Relaxed structures from a DFT study of B on Si's site next to interstitial Na in SiO2 (P3221)

They can include metastable forms, forms that only their symmetry keeps from distorting, and reference structures, such as a clean host or a free molecule. Many lattices were held, and may come from another functional. Learned potentials proposed many of the starting structures, and made any amorphous part.

A supercell with the defect (1 B, 1 Na, 48 O and 23 Si atoms), relaxed in r2SCAN:
73
Lattice="0 -8.5203 -5.416 0 8.5203 -5.416 9.8384 0 -5.416" pbc="T T T"
O 8.019 0.647 -13.762
O 8.826 3.135 -13.299
O 6.333 -1.263 -13.176
Si 9.776 4.28 -12.677
Si 9.518 -4.294 -12.638
Si 7.152 -0.015 -12.574
O 8.672 -3.108 -11.971
O 6.138 1.082 -11.986
O 8.852 5.432 -12.03
O 5.72 3.71 -11.593
O 3.272 -0.659 -11.414
O 8.16 -0.57 -11.431
Si 6.123 2.324 -10.937
Si 3.774 -2.054 -10.767
Si 8.672 -1.968 -10.81
Si 8.685 6.493 -10.825
O 7.609 2.422 -10.295
O 2.585 2.501 -10.254
O 7.687 -5.99 -10.202
O 5.222 -1.857 -10.104
O 5.103 1.891 -9.746
O 7.649 5.96 -9.704
O 2.731 -2.543 -9.627
O 7.727 -2.465 -9.616
O 0.211 1.564 -9.608
Si 8.597 2.012 -9.101
Si 3.655 2.053 -9.09
Si 8.612 -6.532 -8.991
Si 6.222 6.234 -9
Si 3.846 -6.327 -8.904
Si 1.301 -2.28 -8.944
Si 6.257 -2.342 -8.943
O 3.157 0.657 -8.46
O 8.161 0.647 -8.361
O 5.624 4.846 -8.444
O 5.889 -3.762 -8.33
O 0.841 -3.655 -8.181
O 8.565 3.222 -8.013
O 3.704 3.158 -7.909
O 3.992 -5.148 -7.83
O 6.316 -1.166 -7.824
O 1.391 -1.147 -7.794
B 5.017 -4.195 -7.284
Si 4.713 4.243 -7.253
Si 2.343 0.025 -7.213
Si 7.244 -0.015 -7.2
O 4.231 -3.016 -6.75
O 3.814 5.382 -6.552
O 1.276 -7.589 -6.547
Na 2.517 -4.27 -6.451
O 1.45 1.149 -6.486
O 6.298 1.107 -6.536
O 0.516 -5.116 -6.081
O 3.371 -0.585 -6.132
O 5.683 3.605 -6.135
O 0.862 3.669 -6.083
O 8.206 -0.623 -6.042
Si 3.949 -1.983 -5.567
Si 1.124 -6.473 -5.404
Si 1.344 2.306 -5.359
Si 6.218 2.267 -5.415
O 0.336 -1.778 -4.832
O 5.228 -1.63 -4.668
O 0.263 6.7 -4.665
O 2.768 -2.662 -4.615
O 2.751 2.584 -4.631
O 0.261 1.844 -4.247
O 5.232 1.825 -4.228
Si 1.424 -2.305 -3.758
O 0.88 -3.643 -3.027
O 3.349 0.835 -2.761
O 1.68 -1.176 -2.644
Si 2.413 -0.025 -1.792

A supercell with the defect (1 B, 1 Na, 48 O and 23 Si atoms), relaxed in HSE06:
73
Lattice="0 -8.5203 -5.416 0 8.5203 -5.416 9.8384 0 -5.416" pbc="T T T"
O 8.019 0.671 -13.748
O 8.849 3.149 -13.314
O 6.354 -1.259 -13.187
Si 9.797 4.281 -12.676
Si 9.52 -4.294 -12.641
Si 7.163 -0.016 -12.573
O 8.677 -3.12 -11.96
O 6.143 1.06 -11.969
O 8.874 5.422 -12.018
O 5.727 3.688 -11.61
O 3.273 -0.676 -11.425
O 8.175 -0.58 -11.445
Si 6.118 2.311 -10.939
Si 3.763 -2.065 -10.767
Si 8.669 -1.974 -10.81
Si 8.68 6.485 -10.826
O 7.593 2.414 -10.284
O 7.672 -5.98 -10.189
O 2.569 2.501 -10.244
O 5.201 -1.866 -10.091
O 5.085 1.89 -9.76
O 7.63 5.952 -9.725
O 2.708 -2.544 -9.64
O 7.709 -2.458 -9.629
O 0.192 1.562 -9.626
Si 8.592 2.016 -9.101
Si 3.648 2.058 -9.092
Si 8.609 -6.519 -8.993
Si 6.22 6.237 -9.003
Si 3.846 -6.32 -8.9
Si 1.291 -2.274 -8.942
Si 6.25 -2.335 -8.943
O 3.154 0.669 -8.454
O 5.624 4.858 -8.435
O 5.897 -3.747 -8.315
O 8.167 0.659 -8.349
O 0.838 -3.644 -8.174
O 8.572 3.232 -8.027
O 3.711 3.165 -7.92
O 4.001 -5.13 -7.844
O 1.4 -1.142 -7.799
O 6.317 -1.149 -7.84
B 5.024 -4.196 -7.281
Si 4.716 4.241 -7.254
Si 2.352 0.023 -7.213
Si 7.249 -0.014 -7.201
O 4.246 -3.032 -6.726
O 1.287 -7.596 -6.54
Na 2.52 -4.274 -6.453
O 1.463 1.133 -6.468
O 6.31 1.099 -6.522
O 3.817 5.367 -6.543
O 3.386 -0.597 -6.152
O 0.516 -5.129 -6.097
O 8.207 -0.64 -6.056
O 5.683 3.591 -6.147
O 0.879 3.651 -6.095
Si 3.95 -1.986 -5.564
Si 1.118 -6.478 -5.407
Si 1.344 2.296 -5.356
Si 6.214 2.264 -5.414
O 0.324 -1.783 -4.82
O 5.213 -1.625 -4.652
O 2.76 -2.649 -4.622
O 2.737 2.578 -4.61
O 0.24 6.705 -4.644
O 0.247 1.843 -4.26
O 5.218 1.827 -4.238
Si 1.426 -2.293 -3.758
O 0.9 -3.624 -3.012
O 1.689 -1.153 -2.664
O 3.363 0.852 -2.738
Si 2.422 -0.022 -1.792

A supercell with the defect (1 B, 1 Na, 48 O and 23 Si atoms), relaxed in PBEsol:
73
Lattice="0 -8.5203 -5.416 0 8.5203 -5.416 9.8384 0 -5.416" pbc="T T T"
O 8.002 0.625 -13.784
O 8.802 3.121 -13.276
O 6.321 -1.289 -13.147
Si 9.764 4.281 -12.68
Si 9.503 -4.294 -12.64
Si 7.141 -0.018 -12.571
O 8.836 5.452 -12.053
O 8.654 -3.094 -11.985
O 6.114 1.087 -11.998
O 5.718 3.731 -11.576
O 3.271 -0.634 -11.393
O 8.165 -0.545 -11.417
Si 6.126 2.328 -10.936
Si 3.777 -2.048 -10.769
Si 8.678 -1.958 -10.809
Si 8.685 6.501 -10.826
O 7.631 2.421 -10.318
O 2.597 2.503 -10.263
O 7.706 -5.977 -10.221
O 5.243 -1.857 -10.123
O 5.124 1.883 -9.724
O 7.672 5.943 -9.684
O 2.747 -2.555 -9.613
O 7.751 -2.467 -9.595
O 0.223 1.552 -9.585
Si 3.658 2.044 -9.086
Si 8.602 2.004 -9.102
Si 8.607 -6.539 -8.991
Si 6.23 6.223 -8.996
Si 3.856 -6.329 -8.906
Si 1.301 -2.284 -8.948
Si 6.263 -2.349 -8.942
O 3.155 0.632 -8.474
O 5.617 4.821 -8.466
O 8.17 0.621 -8.378
O 5.899 -3.782 -8.335
O 0.832 -3.674 -8.201
O 8.536 3.21 -7.999
O 3.685 3.143 -7.888
O 3.995 -5.153 -7.816
O 1.375 -1.162 -7.776
O 6.294 -1.169 -7.813
B 5.017 -4.194 -7.281
Si 4.702 4.245 -7.253
Si 2.336 0.023 -7.21
Si 7.236 -0.011 -7.203
O 4.234 -3.006 -6.769
O 1.252 -7.583 -6.559
O 6.284 1.134 -6.567
O 3.793 5.403 -6.579
Na 2.511 -4.256 -6.453
O 1.434 1.161 -6.499
O 0.507 -5.102 -6.065
O 3.37 -0.57 -6.114
O 5.675 3.635 -6.111
O 0.859 3.693 -6.07
O 8.191 -0.601 -6.02
Si 3.962 -1.978 -5.567
Si 1.121 -6.471 -5.399
Si 1.351 2.318 -5.359
Si 6.222 2.279 -5.419
O 0.359 -1.767 -4.853
O 5.255 -1.613 -4.677
O 0.282 6.717 -4.687
O 2.791 -2.673 -4.601
O 2.775 2.603 -4.649
O 0.285 1.845 -4.224
O 5.253 1.807 -4.217
Si 1.43 -2.314 -3.759
O 0.872 -3.668 -3.051
O 3.342 0.822 -2.779
O 1.664 -1.194 -2.621
Si 2.404 -0.024 -1.788

A supercell with the defect (1 B, 1 Na, 48 O and 23 Si atoms), relaxed in RPBE:
73
Lattice="0 -8.5203 -5.416 0 8.5203 -5.416 9.8384 0 -5.416" pbc="T T T"
O 8.005 0.596 -13.802
O 8.78 3.103 -13.255
O 6.309 -1.301 -13.124
Si 9.746 4.278 -12.676
Si 9.49 -4.295 -12.64
Si 7.14 -0.02 -12.57
O 8.813 5.462 -12.067
O 8.635 -3.085 -11.999
O 6.11 1.097 -12.011
O 5.733 3.748 -11.561
O 3.263 -0.614 -11.388
O 8.173 -0.527 -11.406
Si 6.141 2.334 -10.934
Si 3.776 -2.038 -10.777
Si 8.683 -1.953 -10.81
Si 8.685 6.511 -10.829
O 7.659 2.426 -10.334
O 2.614 2.5 -10.266
O 7.718 -5.977 -10.227
O 5.254 -1.844 -10.144
O 5.15 1.872 -9.71
O 7.691 5.939 -9.667
O 2.759 -2.562 -9.607
O 7.764 -2.471 -9.588
O 0.24 1.546 -9.568
Si 3.673 2.03 -9.081
Si 8.616 1.992 -9.104
Si 8.61 -6.551 -8.988
Si 1.301 -2.286 -8.955
Si 6.237 6.221 -8.99
Si 3.858 -6.344 -8.913
Si 6.263 -2.348 -8.95
O 3.174 0.607 -8.475
O 5.617 4.808 -8.478
O 8.18 0.596 -8.395
O 5.895 -3.789 -8.35
O 0.819 -3.686 -8.22
O 8.522 3.192 -7.986
O 3.684 3.127 -7.872
O 3.993 -5.177 -7.802
O 1.363 -1.169 -7.768
O 6.276 -1.166 -7.814
B 5.021 -4.195 -7.279
Si 4.699 4.247 -7.252
Si 2.33 0.022 -7.207
Si 7.228 -0.006 -7.211
O 4.23 -2.988 -6.77
O 1.237 -7.559 -6.577
O 6.272 1.158 -6.598
O 3.776 5.415 -6.597
Na 2.499 -4.238 -6.457
O 1.416 1.175 -6.52
O 3.357 -0.552 -6.085
O 0.845 3.712 -6.05
O 5.677 3.663 -6.091
O 0.493 -5.084 -6.041
O 8.179 -0.583 -6.009
Si 3.967 -1.966 -5.552
Si 1.124 -6.462 -5.392
Si 1.355 2.325 -5.362
Si 6.225 2.286 -5.423
O 0.376 -1.769 -4.868
O 5.276 -1.593 -4.678
O 2.795 2.616 -4.672
O 0.299 6.733 -4.711
O 2.813 -2.673 -4.562
O 0.312 1.831 -4.205
O 5.264 1.787 -4.218
Si 1.426 -2.323 -3.748
O 0.861 -3.693 -3.062
O 3.326 0.79 -2.819
O 1.615 -1.209 -2.589
Si 2.384 -0.023 -1.793
